Relaxed structures from a DFT study of the reaction Si-C + H2 → Si-H + H-C of one molecule with one Si-C bond in amorphous silicon oxycarbide with 9% C and no H (modelled as Si42C10O64)

They can include metastable forms, forms that only their symmetry keeps from distorting, and reference structures, such as a clean host or a free molecule. Many lattices were held, and may come from another functional. Learned potentials proposed many of the starting structures, and made any amorphous part.

A cell of the film with the gas or its products, at a minimum along the reaction's path (10 C, 2 H, 64 O and 42 Si atoms), relaxed in r2SCAN+rVV10:
118
Lattice="11.4653 -0.0098 0.0348 -0.0104 11.7536 -0.1837 0.0364 -0.1831 11.8966" pbc="T T T"
Si 0.821 6.246 -0.014
O 1.029 7.854 0.026
Si 11.22 8.85 -0.048
Si 8.081 8.573 0.168
O 3.304 0.594 0.335
Si 5.261 9.445 0.304
Si 2.504 3.936 0.383
O 0.138 10.308 0.465
Si 5.528 3.92 0.647
O 9.211 5.399 0.577
O 1.081 3.315 0.878
Si 8.667 3.932 1.002
C 9.745 8.232 1.005
O 3.868 9.21 1.151
C 6.866 9.477 1.263
C 3.85 3.908 1.645
Si 9.938 6.446 1.588
C 7.83 1.129 1.724
C 0.225 5.86 1.72
C 6.981 4.054 1.833
Si 3.087 0.186 1.901
O 4.073 6.76 1.987
Si 0.315 10.863 1.958
O 11.119 0.568 2.07
Si 0.118 3.94 2.051
Si 7.442 11.145 2.057
C 9.892 3.217 2.172
O 1.899 10.955 2.187
O 9.028 10.784 2.255
O 4.499 11.392 2.253
Si 9.743 1.349 2.418
O 6.747 6.836 2.537
Si 3.703 8.269 2.465
Si 9.586 9.285 2.568
O 2.793 1.532 2.699
Si 6.918 2.447 2.788
Si 3.848 5.378 2.803
Si 6.818 8.431 2.782
O 2.106 8.094 2.913
O 11.093 9.758 3.039
Si 3.862 2.665 3.083
O 9.304 6.186 3.078
O 5.384 2.097 3.236
Si 6.689 5.345 3.18
Si 1.185 6.703 3.173
O 0.789 3.535 3.496
O 8.338 8.697 3.474
O 6.676 11.263 3.532
O 5.173 4.994 3.643
C 5.19 8.934 3.59
Si 5.116 10.766 3.608
Si 9.39 3.119 3.994
C 2.442 5.658 4.025
O 9.847 1.534 4.095
O 7.765 2.878 4.126
O 11.46 6.756 4.356
O 3.214 3.142 4.524
Si 10.035 5.993 4.528
Si 1.841 4.033 4.623
O 7.376 5.409 4.654
O 9.982 4.37 4.849
O 4.127 11.206 4.821
O 4.549 6.955 5.171
Si 5.442 8.258 5.288
Si 3.038 6.582 5.509
O 9.287 6.72 5.75
O 6.907 7.766 5.759
Si 7.707 6.367 5.911
O 2.113 7.886 5.925
O 1.096 4.078 6.081
Si 4.096 10.632 6.342
O 4.927 9.248 6.438
O 3.343 5.747 6.88
O 2.632 10.28 6.94
O 4.981 -0.058 7.321
O 7.462 5.581 7.286
Si 1.943 8.835 7.265
Si 0.858 4.437 7.653
O 0.424 9.153 7.733
O 1.215 5.983 8.082
O 10.797 4.522 8.245
Si 2.786 6.348 8.288
O 2.792 7.971 8.41
O 1.872 3.474 8.495
O 10.256 7.277 8.551
Si 5.757 0.03 8.707
O 6.586 1.412 8.734
O 9.443 10.026 8.655
Si 10.621 8.852 8.761
O 6.83 10.604 8.822
O 4.539 3.054 8.896
Si 7.426 5.325 8.879
O 6.976 3.849 9.303
Si 10.392 5.793 9.251
Si 3.189 3.755 9.409
O 3.418 5.395 9.427
O 6.331 6.371 9.462
Si 5.964 2.648 9.582
O 8.851 5.49 9.607
Si 8.219 10.502 9.679
O 4.519 0.186 9.768
O 11.049 8.935 10.297
H 11.022 1.028 10.595
O 11.324 5.769 10.623
O 8.212 9.25 10.701
O 8.261 0.14 10.791
H 0.197 1.227 10.892
O 2.981 3.079 10.873
Si 6.045 6.57 11.041
O 5.2 7.959 11.197
Si 4.723 0.448 11.357
C 5.871 2.037 11.422
O 5.398 10.748 11.549
O 8.588 2.738 11.601
O 5.507 5.124 11.619
O 7.456 6.946 11.746
Si 7.686 1.37 11.773
O 2.267 5.299 11.8

A cell of the film with the gas or its products, at a minimum along the reaction's path (10 C, 2 H, 64 O and 42 Si atoms), relaxed in r2SCAN+rVV10:
118
Lattice="11.4653 -0.0098 0.0348 -0.0104 11.7536 -0.1837 0.0364 -0.1831 11.8966" pbc="T T T"
Si 0.867 6.325 -0.065
O 1.059 7.936 -0.075
Si 11.268 8.968 -0.056
Si 8.116 8.586 0.095
Si 5.313 9.436 0.222
O 3.32 0.501 0.295
Si 2.535 3.991 0.325
Si 5.543 3.913 0.59
O 9.236 5.368 0.555
O 0.219 10.368 0.614
O 1.099 3.394 0.814
C 9.782 8.275 0.938
Si 8.713 3.878 0.971
O 3.936 9.187 1.075
H 10.001 0.804 1.204
C 6.895 9.447 1.202
Si 9.955 6.472 1.524
C 7.431 1.053 1.556
C 3.862 3.902 1.606
H 8.524 1.148 1.666
C 0.265 5.953 1.663
C 7.008 4.01 1.8
Si 3.212 0.088 1.875
O 4.098 6.755 1.934
Si 0.171 4.077 1.986
Si 7.438 11.094 2.012
C 10.018 3.253 2.129
Si 0.592 10.723 2.145
O 2.205 10.682 2.237
O 9.051 10.822 2.198
O 4.683 11.4 2.17
Si 10.51 1.432 2.432
Si 3.744 8.273 2.403
O 6.794 6.805 2.48
Si 9.615 9.329 2.517
O 0.366 0.537 2.59
O 2.864 1.439 2.647
Si 6.862 2.398 2.74
Si 6.857 8.402 2.716
Si 3.872 5.381 2.761
O 2.143 8.1 2.862
Si 3.84 2.643 3.05
O 9.345 6.205 3.022
Si 6.713 5.319 3.128
Si 1.213 6.73 3.141
O 11.133 9.677 3.089
O 5.361 2.141 3.307
O 0.826 3.606 3.419
O 8.371 8.697 3.402
C 5.229 8.908 3.528
O 6.764 11.192 3.54
O 5.195 5.008 3.604
Si 5.193 10.739 3.56
Si 9.44 3.089 3.899
O 10.086 1.583 4.041
O 7.847 2.722 4.013
C 2.473 5.68 3.982
O 0.027 6.737 4.294
O 3.173 3.126 4.477
Si 10.057 5.976 4.476
Si 1.848 4.072 4.585
O 7.416 5.352 4.597
O 4.151 11.189 4.723
O 9.975 4.354 4.783
O 4.566 6.962 5.155
Si 5.476 8.253 5.232
Si 3.05 6.6 5.47
O 9.31 6.696 5.704
O 6.936 7.733 5.687
Si 7.731 6.332 5.849
O 2.112 7.897 5.881
O 1.082 4.136 6.031
Si 4.11 10.635 6.25
O 4.971 9.269 6.366
O 3.337 5.758 6.84
O 2.645 10.29 6.848
O 4.963 -0.032 7.227
O 7.482 5.557 7.227
Si 1.953 8.858 7.215
Si 0.851 4.503 7.602
O 0.447 9.189 7.721
O 1.22 6.045 8.041
O 10.795 4.599 8.199
Si 2.798 6.387 8.242
O 1.847 3.526 8.448
O 2.825 8.01 8.354
Si 5.733 0.03 8.619
O 6.543 1.422 8.647
O 9.442 10.074 8.598
O 10.284 7.367 8.654
O 6.811 10.605 8.719
O 4.508 3.098 8.778
Si 7.445 5.311 8.82
Si 10.652 8.949 8.78
O 6.98 3.837 9.238
Si 10.402 5.84 9.246
Si 3.178 3.798 9.341
O 3.419 5.435 9.384
O 6.349 6.355 9.401
Si 5.918 2.667 9.478
O 8.861 5.496 9.561
Si 8.188 10.517 9.598
O 4.49 0.162 9.681
O 11.09 9.19 10.31
O 11.347 5.787 10.607
O 8.203 9.263 10.622
O 8.188 0.155 10.696
O 2.989 3.131 10.811
Si 6.093 6.566 10.982
O 5.249 7.953 11.115
Si 4.705 0.415 11.27
C 5.794 2.067 11.292
O 5.432 10.73 11.441
Si 7.541 1.363 11.649
O 8.561 2.662 11.602
O 5.548 5.13 11.583
O 7.512 6.945 11.673
O 2.311 5.367 11.768

A cell of the film after the reaction (10 C, 2 H, 64 O and 42 Si atoms), relaxed in r2SCAN+rVV10:
118
Lattice="11.4653 -0.0098 0.0348 -0.0104 11.7536 -0.1837 0.0364 -0.1831 11.8966" pbc="T T T"
Si 0.871 6.311 -0.063
O 1.064 7.923 -0.07
Si 11.26 8.936 -0.08
Si 8.113 8.584 0.1
Si 5.309 9.441 0.23
O 3.338 0.553 0.311
Si 2.542 3.977 0.331
O 0.194 10.358 0.541
Si 5.551 3.905 0.59
O 9.231 5.373 0.555
O 1.105 3.385 0.82
C 9.78 8.269 0.939
Si 8.713 3.886 0.988
O 3.932 9.191 1.085
C 6.899 9.455 1.21
H 9.609 0.869 1.267
H 6.074 0.845 1.443
C 7.161 0.997 1.532
Si 9.958 6.467 1.527
C 3.872 3.891 1.614
C 0.267 5.944 1.665
C 7.012 4.006 1.812
Si 3.188 0.117 1.882
O 4.098 6.751 1.928
Si 0.179 4.064 1.994
Si 7.463 11.095 2.038
C 10.012 3.272 2.139
Si 0.542 10.767 2.059
O 2.146 10.732 2.2
O 9.063 10.833 2.216
O 4.634 11.383 2.198
O 0.261 0.589 2.368
Si 10.36 1.434 2.378
Si 3.746 8.267 2.405
O 6.802 6.806 2.485
Si 9.621 9.328 2.511
O 2.86 1.454 2.685
Si 6.86 8.403 2.721
Si 6.88 2.408 2.777
Si 3.876 5.379 2.76
O 2.147 8.105 2.863
O 9.348 6.2 3.027
O 11.139 9.715 3.05
Si 3.852 2.651 3.082
Si 6.717 5.323 3.136
Si 1.218 6.733 3.138
O 5.375 2.166 3.366
O 0.831 3.607 3.43
O 8.379 8.699 3.4
C 5.228 8.896 3.536
O 5.198 5.017 3.607
Si 5.18 10.725 3.573
O 6.751 11.184 3.551
Si 9.466 3.093 3.918
O 10.08 1.57 4.026
O 7.869 2.731 4.037
C 2.478 5.684 3.983
O 0.031 6.751 4.29
O 3.18 3.141 4.503
Si 10.066 5.982 4.479
Si 1.849 4.078 4.593
O 7.419 5.357 4.606
O 4.139 11.173 4.735
O 9.992 4.36 4.799
O 4.581 6.946 5.182
Si 5.478 8.246 5.241
Si 3.057 6.596 5.473
O 9.318 6.706 5.702
O 6.947 7.745 5.686
Si 7.741 6.343 5.852
O 2.123 7.898 5.878
O 1.079 4.136 6.037
Si 4.108 10.625 6.263
O 4.968 9.259 6.376
O 3.322 5.75 6.845
O 2.644 10.287 6.866
O 4.97 -0.039 7.226
O 7.494 5.576 7.235
Si 1.949 8.853 7.213
Si 0.851 4.491 7.61
O 0.435 9.177 7.697
O 1.209 6.036 8.052
O 10.794 4.575 8.208
Si 2.787 6.382 8.248
O 2.811 8.004 8.358
O 1.855 3.519 8.452
Si 5.738 0.035 8.616
O 6.55 1.425 8.634
O 10.273 7.339 8.608
O 9.436 10.055 8.59
Si 10.639 8.919 8.75
O 6.812 10.609 8.729
O 4.52 3.109 8.776
Si 7.452 5.319 8.825
O 6.998 3.838 9.224
Si 10.405 5.828 9.241
Si 3.186 3.796 9.345
O 3.416 5.434 9.39
O 6.349 6.354 9.409
Si 5.933 2.673 9.469
O 8.865 5.497 9.575
Si 8.194 10.51 9.6
O 4.489 0.173 9.673
O 11.08 9.12 10.28
O 11.349 5.789 10.604
O 8.202 9.258 10.625
O 8.213 0.147 10.7
O 3.001 3.124 10.814
Si 6.09 6.565 10.991
O 5.248 7.952 11.129
Si 4.708 0.431 11.258
C 5.821 2.075 11.274
O 5.407 10.73 11.437
O 8.591 2.646 11.636
O 5.553 5.127 11.591
Si 7.579 1.35 11.666
O 7.509 6.945 11.68
O 2.315 5.353 11.773

A cell of the film with the gas or its products, at a minimum along the reaction's path (10 C, 2 H, 64 O and 42 Si atoms), relaxed in r2SCAN+rVV10:
118
Lattice="11.4653 -0.0098 0.0348 -0.0104 11.7536 -0.1837 0.0364 -0.1831 11.8966" pbc="T T T"
O 1.118 7.832 -0.063
Si 8.171 8.549 0.079
O 3.394 0.562 0.244
Si 5.351 9.421 0.215
Si 2.591 3.913 0.294
O 0.226 10.286 0.386
O 9.3 5.375 0.491
Si 5.616 3.896 0.558
O 1.167 3.293 0.787
Si 8.755 3.908 0.915
C 9.835 8.21 0.918
O 3.958 9.185 1.062
C 6.956 9.453 1.175
Si 10.028 6.423 1.5
C 7.918 1.104 1.637
C 3.938 3.884 1.556
C 0.314 5.838 1.633
C 7.069 4.029 1.743
Si 3.178 0.158 1.811
O 4.162 6.735 1.899
Si 0.406 10.839 1.881
O 11.209 0.545 1.994
Si 0.206 3.917 1.963
Si 7.531 11.12 1.97
C 9.98 3.193 2.086
O 1.992 10.925 2.102
O 9.118 10.76 2.169
O 4.591 11.368 2.164
Si 9.83 1.324 2.333
O 6.836 6.812 2.446
Si 3.792 8.245 2.376
Si 9.675 9.261 2.482
O 2.882 1.507 2.603
Si 7.005 2.423 2.699
Si 3.936 5.353 2.714
Si 6.907 8.407 2.693
O 2.195 8.069 2.825
Si 3.95 2.64 2.991
O 9.394 6.163 2.991
O 11.181 9.732 2.959
O 5.472 2.072 3.145
Si 6.777 5.321 3.091
Si 1.274 6.678 3.086
O 0.876 3.511 3.407
O 8.426 8.672 3.386
O 6.766 11.238 3.445
C 5.279 8.909 3.502
Si 5.205 10.741 3.519
O 5.262 4.969 3.554
Si 9.475 3.098 3.907
C 2.53 5.632 3.938
O 9.928 1.513 4.011
O 7.85 2.856 4.038
O 0.084 6.741 4.235
O 3.302 3.115 4.432
Si 10.124 5.97 4.442
Si 1.929 4.005 4.535
O 7.465 5.387 4.565
O 4.215 11.182 4.731
O 10.07 4.347 4.763
H 0.713 0.703 4.911
H 1.432 0.527 5.008
O 4.638 6.931 5.083
Si 5.531 8.234 5.2
Si 3.127 6.556 5.421
O 9.377 6.697 5.663
O 6.996 7.743 5.671
Si 7.796 6.344 5.823
O 2.202 7.86 5.837
O 1.185 4.054 5.994
O 5.018 9.225 6.349
Si 4.186 10.608 6.253
O 3.434 5.723 6.792
O 2.722 10.255 6.851
O 5.07 -0.081 7.231
O 7.552 5.557 7.197
Si 2.032 8.81 7.176
Si 0.948 4.413 7.565
O 0.513 9.128 7.645
O 1.305 5.96 7.994
O 10.887 4.499 8.158
Si 2.877 6.324 8.199
O 2.883 7.947 8.321
O 1.959 3.449 8.409
O 10.346 7.255 8.471
Si 5.847 0.005 8.618
O 6.675 1.387 8.644
O 9.533 10.002 8.566
Si 10.711 8.83 8.675
O 6.92 10.58 8.733
O 4.627 3.029 8.806
Si 7.515 5.3 8.79
O 7.064 3.824 9.213
Si 10.48 5.768 9.166
Si 3.279 3.731 9.321
O 3.508 5.371 9.338
O 6.42 6.347 9.373
Si 6.053 2.623 9.493
O 8.94 5.464 9.519
Si 8.309 10.479 9.59
O 4.609 0.16 9.678
O 11.141 8.922 10.212
O 11.412 5.744 10.538
O 8.303 9.227 10.613
O 8.351 0.116 10.703
O 3.073 3.057 10.786
Si 6.135 6.546 10.952
O 5.29 7.935 11.108
Si 4.813 0.421 11.267
C 5.96 2.012 11.333
O 8.68 2.713 11.514
O 5.597 5.1 11.529
O 5.49 10.722 11.458
Si 7.775 1.345 11.684
O 2.356 5.277 11.712
O 7.546 6.922 11.656
Si 0.947 6.04 11.796
Si 11.346 8.647 11.763

A cell of the film with the gas or its products, at a minimum along the reaction's path (10 C, 2 H, 64 O and 42 Si atoms), relaxed in r2SCAN+rVV10:
118
Lattice="11.4653 -0.0098 0.0348 -0.0104 11.7536 -0.1837 0.0364 -0.1831 11.8966" pbc="T T T"
Si 8.135 8.65 0.153
Si 2.551 3.942 0.286
Si 5.304 9.488 0.318
O 3.431 0.615 0.431
O 0.41 10.217 0.438
O 9.174 5.432 0.452
Si 5.572 3.985 0.595
O 1.15 3.271 0.777
Si 8.689 3.958 0.913
C 9.833 8.27 0.949
O 3.769 9.356 0.936
C 6.929 9.511 1.313
C 0.164 5.769 1.546
Si 9.916 6.436 1.485
C 7.892 1.172 1.592
C 3.883 4.009 1.566
O 11.189 0.59 1.826
C 7.019 4.103 1.785
Si 0.145 3.903 1.911
O 3.951 7.011 1.899
Si 0.448 10.932 1.87
Si 3.254 0.197 1.998
C 9.931 3.2 2.049
Si 7.527 11.222 1.987
Si 3.14 8.423 2.11
O 9.116 10.825 2.135
O 2 11.029 2.241
Si 9.803 1.332 2.252
O 1.564 8.038 2.301
O 4.626 11.298 2.349
O 6.852 6.94 2.518
Si 9.767 9.364 2.492
Si 6.985 2.475 2.707
Si 3.829 5.57 2.653
O 2.943 1.562 2.755
Si 7.121 8.497 2.861
Si 3.935 2.792 3.026
O 9.256 6.093 2.963
Si 1.02 6.635 2.959
O 11.2 9.926 3.008
Si 6.722 5.428 3.105
O 5.444 2.195 3.173
O 0.856 3.599 3.369
H 3.383 9.065 3.393
O 5.159 5.235 3.498
H 5.04 8.622 3.458
O 8.658 8.697 3.477
O 6.862 11.556 3.482
Si 5.392 10.877 3.724
O 9.947 1.486 3.931
Si 9.466 3.064 3.874
C 2.412 5.822 3.869
C 5.867 9.14 3.948
O 7.851 2.841 4.045
O 11.369 6.731 4.2
O 3.29 3.335 4.438
Si 9.975 5.936 4.43
Si 1.881 4.162 4.495
O 7.33 5.385 4.618
O 10.012 4.319 4.749
O 4.285 11.212 4.862
O 4.469 7.303 5.004
Si 3.008 6.771 5.35
Si 5.606 8.313 5.525
O 9.259 6.619 5.7
O 1.994 7.982 5.815
O 1.137 4.153 5.947
Si 7.709 6.191 5.963
O 6.856 7.541 6.164
Si 4.129 10.655 6.38
O 4.976 9.293 6.633
O 3.381 5.904 6.695
O 2.617 10.326 6.854
Si 1.895 8.898 7.179
O 7.535 5.277 7.265
O 4.911 0.027 7.373
Si 0.884 4.471 7.519
O 0.389 9.22 7.678
O 1.244 6.008 7.954
O 10.81 4.549 8.07
Si 2.807 6.403 8.139
O 2.764 8.022 8.298
O 1.894 3.504 8.37
O 10.304 7.3 8.56
O 9.385 10.02 8.559
Si 5.739 0.054 8.728
O 6.587 1.426 8.733
Si 10.602 8.898 8.716
O 4.564 3.075 8.803
O 6.803 10.615 8.798
Si 7.459 5.266 8.874
Si 10.419 5.764 9.143
Si 3.209 3.79 9.29
O 3.449 5.431 9.263
O 6.97 3.854 9.418
O 6.417 6.399 9.406
O 8.899 5.461 9.544
Si 5.943 2.653 9.572
Si 8.215 10.541 9.618
O 4.533 0.193 9.825
O 10.998 9.113 10.252
O 11.353 5.593 10.484
O 8.296 0.207 10.674
O 8.232 9.348 10.704
O 3.021 3.115 10.761
Si 6.13 6.636 10.989
O 5.286 8.019 11.181
Si 4.801 0.476 11.398
C 5.888 2.078 11.4
O 8.612 2.789 11.498
O 5.568 5.21 11.593
O 1.045 7.585 11.602
O 5.537 10.804 11.59
Si 7.723 1.418 11.67
O 2.289 5.301 11.713
Si 0.839 5.989 11.729
O 7.538 7.023 11.691
Si 11.327 8.675 11.748

A cell of the film after the reaction (10 C, 2 H, 64 O and 42 Si atoms), relaxed in r2SCAN+rVV10:
118
Lattice="11.4653 -0.0098 0.0348 -0.0104 11.7536 -0.1837 0.0364 -0.1831 11.8966" pbc="T T T"
Si 8.118 8.637 0.204
Si 2.55 3.96 0.267
Si 5.311 9.478 0.307
O 3.455 0.593 0.439
O 9.208 5.431 0.432
O 0.35 10.262 0.397
Si 5.567 3.979 0.586
O 1.137 3.306 0.747
Si 8.69 3.973 0.907
C 9.832 8.276 0.941
O 3.759 9.326 0.858
C 6.896 9.494 1.379
Si 9.923 6.446 1.475
C 7.917 1.176 1.581
C 3.874 3.993 1.552
C 0.182 5.807 1.554
O 11.181 0.599 1.837
C 7.014 4.117 1.779
O 3.957 6.957 1.84
Si 0.438 10.935 1.846
Si 0.148 3.931 1.901
Si 3.26 0.161 1.999
C 9.932 3.227 2.047
Si 7.506 11.24 1.998
Si 3.24 8.409 2.101
O 9.081 10.813 2.204
O 1.991 11.003 2.205
Si 9.811 1.363 2.257
O 1.665 8.079 2.412
O 4.6 11.214 2.37
Si 9.772 9.355 2.486
Si 3.815 5.549 2.643
O 6.756 6.967 2.645
Si 6.989 2.473 2.696
O 2.954 1.527 2.757
O 9.229 6.085 2.935
Si 3.928 2.777 3.005
Si 1.029 6.672 2.982
Si 7.119 8.505 2.952
O 11.209 9.917 2.98
O 5.443 2.196 3.14
Si 6.685 5.413 3.131
O 0.859 3.595 3.348
H 3.712 9.079 3.298
O 6.779 11.665 3.435
O 5.125 5.187 3.516
O 8.713 8.62 3.461
Si 5.37 10.867 3.767
O 9.961 1.522 3.936
Si 9.467 3.097 3.873
C 2.399 5.813 3.874
O 7.854 2.839 4.033
O 11.337 6.771 4.19
C 6.257 9.341 4.31
O 3.287 3.318 4.417
Si 9.937 5.979 4.414
Si 1.882 4.149 4.48
O 7.307 5.313 4.634
O 10.001 4.361 4.748
O 4.417 7.449 4.75
H 7.105 9.829 4.817
O 4.215 11.158 4.873
Si 3.029 6.838 5.286
Si 5.548 8.273 5.55
O 9.169 6.667 5.657
O 1.991 8.015 5.787
O 1.145 4.096 5.929
Si 7.661 6.124 5.982
O 6.656 7.349 6.258
Si 4.064 10.6 6.396
O 3.532 6.063 6.648
O 4.806 9.175 6.665
O 2.542 10.356 6.881
Si 1.846 8.906 7.167
O 7.629 5.199 7.287
O 4.925 -0.065 7.365
Si 0.911 4.449 7.493
O 0.324 9.203 7.63
O 1.305 5.992 7.824
O 10.854 4.538 8.086
Si 2.843 6.436 8.083
O 2.694 8.042 8.308
O 1.922 3.498 8.352
O 10.286 7.26 8.524
O 9.347 9.974 8.579
Si 5.726 0.014 8.732
O 6.566 1.39 8.716
Si 10.572 8.86 8.696
O 4.584 3.082 8.795
O 6.787 10.578 8.824
Si 7.51 5.217 8.894
O 3.463 5.448 9.208
Si 10.441 5.747 9.15
Si 3.23 3.807 9.27
O 6.998 3.81 9.426
O 6.485 6.372 9.416
Si 5.95 2.627 9.565
O 8.941 5.404 9.587
Si 8.197 10.518 9.646
O 4.524 0.17 9.829
O 11.003 9.048 10.224
O 11.41 5.652 10.471
O 8.299 0.203 10.664
O 3.031 3.141 10.743
O 8.207 9.352 10.762
Si 6.151 6.62 10.988
O 5.332 8.024 11.146
Si 4.816 0.461 11.399
C 5.895 2.064 11.394
O 8.616 2.795 11.497
O 5.562 5.196 11.57
O 5.573 10.801 11.597
Si 7.737 1.418 11.665
O 2.312 5.326 11.705
Si 0.87 6.029 11.742
O 1.071 7.628 11.67
Si 11.317 8.684 11.74
O 7.528 7 11.757

A cell of the film with the gas or its products, at a minimum along the reaction's path (10 C, 2 H, 64 O and 42 Si atoms), relaxed in r2SCAN+rVV10:
118
Lattice="11.4653 -0.0098 0.0348 -0.0104 11.7536 -0.1837 0.0364 -0.1831 11.8966" pbc="T T T"
Si 0.882 6.277 -0.055
Si 11.261 8.875 -0.098
O 1.078 7.888 -0.015
Si 8.127 8.608 0.12
Si 5.301 9.47 0.238
O 3.326 0.598 0.277
Si 2.569 3.958 0.345
O 0.15 10.343 0.407
O 9.253 5.44 0.536
Si 5.59 3.96 0.587
O 1.143 3.342 0.838
Si 8.72 3.972 0.967
C 9.788 8.261 0.959
O 3.911 9.199 1.077
H 5.469 1.405 1.188
C 6.902 9.511 1.211
Si 9.992 6.481 1.541
H 5.412 0.795 1.603
C 3.921 3.92 1.609
C 7.899 1.177 1.696
C 0.28 5.895 1.676
Si 3.089 0.206 1.848
C 7.031 4.081 1.796
O 4.116 6.774 1.933
Si 0.313 10.899 1.901
O 11.135 0.608 1.999
Si 0.179 3.979 2.005
Si 7.488 11.18 2.009
C 9.951 3.272 2.134
O 1.889 11.005 2.137
O 9.062 10.802 2.219
O 4.431 11.301 2.252
Si 9.786 1.412 2.374
Si 3.753 8.285 2.406
O 6.8 6.865 2.458
Si 9.619 9.304 2.525
O 2.895 1.557 2.664
Si 6.857 8.456 2.728
Si 6.981 2.499 2.799
Si 3.902 5.399 2.759
O 2.159 8.128 2.862
O 9.366 6.231 3.035
O 11.123 9.787 2.992
Si 3.941 2.699 3.086
Si 6.741 5.388 3.131
Si 1.243 6.739 3.125
O 5.468 2.194 3.366
O 8.37 8.719 3.428
O 0.841 3.568 3.452
O 6.671 11.305 3.455
O 5.228 5.041 3.605
C 5.234 8.929 3.555
Si 5.132 10.752 3.586
Si 9.477 3.176 3.96
C 2.495 5.691 3.982
O 9.924 1.589 4.052
O 7.856 2.946 4.109
O 0.058 6.823 4.273
O 3.25 3.175 4.504
Si 10.101 6.05 4.483
Si 1.883 4.07 4.587
O 7.437 5.474 4.6
O 10.061 4.431 4.814
O 4.157 11.207 4.797
O 4.619 6.952 5.174
Si 5.491 8.271 5.258
Si 3.093 6.603 5.474
O 9.354 6.788 5.696
O 6.97 7.822 5.722
Si 7.777 6.427 5.858
O 2.175 7.915 5.882
O 1.134 4.112 6.043
Si 4.137 10.643 6.318
O 4.963 9.257 6.405
O 3.365 5.759 6.845
O 2.675 10.305 6.923
O 7.549 5.637 7.229
Si 1.987 8.856 7.225
O 5.037 -0.045 7.272
Si 0.901 4.462 7.617
O 0.464 9.171 7.679
O 1.248 6.011 8.054
O 10.84 4.54 8.212
Si 2.822 6.372 8.253
O 2.832 7.994 8.374
O 1.917 3.501 8.46
O 10.298 7.299 8.504
O 6.635 1.442 8.649
O 9.494 10.054 8.607
Si 5.808 0.061 8.659
Si 10.664 8.873 8.71
O 4.59 3.1 8.824
Si 7.495 5.365 8.816
O 6.883 10.641 8.79
O 7.048 3.878 9.189
Si 10.445 5.819 9.214
Si 3.243 3.785 9.363
O 3.46 5.427 9.393
O 6.384 6.396 9.397
Si 6.028 2.692 9.487
O 8.904 5.523 9.576
Si 8.278 10.543 9.636
O 4.561 0.221 9.708
O 11.101 8.949 10.244
O 11.381 5.797 10.585
O 8.329 0.184 10.744
O 8.275 9.298 10.665
O 3.049 3.11 10.831
Si 6.101 6.606 10.974
O 5.256 7.994 11.117
Si 4.758 0.485 11.298
C 5.936 2.098 11.306
O 5.425 10.774 11.487
O 8.656 2.784 11.559
O 5.568 5.164 11.565
Si 7.748 1.419 11.716
O 7.509 6.984 11.679
O 2.327 5.325 11.771

A cell of the film with the gas or its products, at a minimum along the reaction's path (10 C, 2 H, 64 O and 42 Si atoms), relaxed in r2SCAN+rVV10:
118
Lattice="11.4653 -0.0098 0.0348 -0.0104 11.7536 -0.1837 0.0364 -0.1831 11.8966" pbc="T T T"
Si 0.838 6.264 -0.075
O 1.079 7.866 -0.113
Si 8.147 8.61 0.058
O 3.382 0.658 0.332
Si 5.342 9.472 0.255
Si 2.518 3.94 0.361
O 0.244 10.294 0.422
Si 5.552 3.894 0.641
O 9.147 5.401 0.552
O 1.087 3.332 0.846
C 9.797 8.242 0.915
Si 8.638 3.917 0.971
O 3.951 9.276 1.11
C 6.967 9.485 1.189
C 8.312 0.889 1.287
Si 9.931 6.453 1.506
C 0.226 5.907 1.643
C 3.839 3.894 1.671
H 7.744 1.689 1.758
Si 3.172 0.219 1.889
C 6.955 4.042 1.881
O 4.051 6.802 1.891
Si 0.463 10.797 1.928
Si 7.636 11.111 1.918
Si 0.097 4.002 1.971
O 11.356 0.54 2.069
C 9.911 3.202 2.069
O 2.051 10.895 2.148
Si 9.948 1.316 2.241
H 6.235 1.508 2.205
O 4.617 11.49 2.198
O 9.175 10.735 2.322
O 6.806 6.874 2.387
Si 3.74 8.316 2.401
Si 9.695 9.229 2.535
Si 3.833 5.434 2.737
Si 6.905 8.454 2.707
O 2.808 1.509 2.753
O 2.135 8.142 2.847
O 9.313 6.176 3.002
O 11.234 9.655 2.973
Si 6.55 2.633 3.078
Si 6.694 5.433 3.103
Si 1.183 6.761 3.106
Si 3.698 2.735 3.26
O 8.422 8.644 3.418
O 6.813 11.334 3.358
O 0.69 3.651 3.453
C 5.284 8.969 3.521
Si 5.256 10.816 3.516
O 5.17 5.195 3.595
O 9.881 1.479 3.924
O 5.165 2.52 3.902
Si 9.381 3.048 3.874
C 2.427 5.712 3.963
O 7.778 2.767 4.123
O 11.444 6.744 4.282
Si 10.027 5.949 4.455
O 2.926 3.159 4.635
Si 1.678 4.167 4.62
O 7.383 5.419 4.576
O 9.923 4.322 4.744
O 4.263 11.257 4.729
O 4.51 7.069 5.172
Si 5.487 8.31 5.235
Si 3.014 6.621 5.453
O 9.306 6.671 5.7
O 6.934 7.762 5.696
Si 7.718 6.357 5.852
O 2.047 7.889 5.856
O 0.935 4.264 6.065
Si 4.137 10.68 6.243
O 5.032 9.341 6.374
O 3.289 5.755 6.812
O 2.657 10.283 6.776
O 7.439 5.585 7.226
Si 1.962 8.861 7.177
O 4.905 0.018 7.289
Si 0.833 4.515 7.664
O 0.457 9.176 7.681
O 1.217 6.041 8.13
Si 2.803 6.382 8.239
O 10.782 4.548 8.267
O 2.849 8.01 8.306
O 1.876 3.526 8.444
O 10.275 7.289 8.528
O 9.435 9.977 8.479
Si 5.732 0.039 8.648
O 6.565 1.418 8.657
Si 10.643 8.863 8.685
O 6.803 10.592 8.703
Si 7.4 5.331 8.818
O 4.536 3.07 8.855
O 6.988 3.84 9.218
Si 10.359 5.816 9.247
Si 3.198 3.789 9.368
O 3.45 5.427 9.371
O 6.281 6.344 9.414
Si 5.968 2.653 9.52
Si 8.24 10.515 9.489
O 8.81 5.537 9.561
O 4.532 0.187 9.751
O 11.039 9.025 10.229
O 8.386 0.242 10.401
O 11.28 5.775 10.62
O 8.252 9.364 10.632
O 3.009 3.111 10.841
Si 6.078 6.572 11.003
O 5.242 7.965 11.18
Si 4.79 0.47 11.33
C 5.949 2.031 11.362
Si 7.858 1.357 11.508
O 8.59 2.832 11.488
O 5.478 10.772 11.503
O 5.571 5.127 11.634
O 7.527 6.993 11.599
O 2.277 5.301 11.759
Si 11.308 8.686 11.762
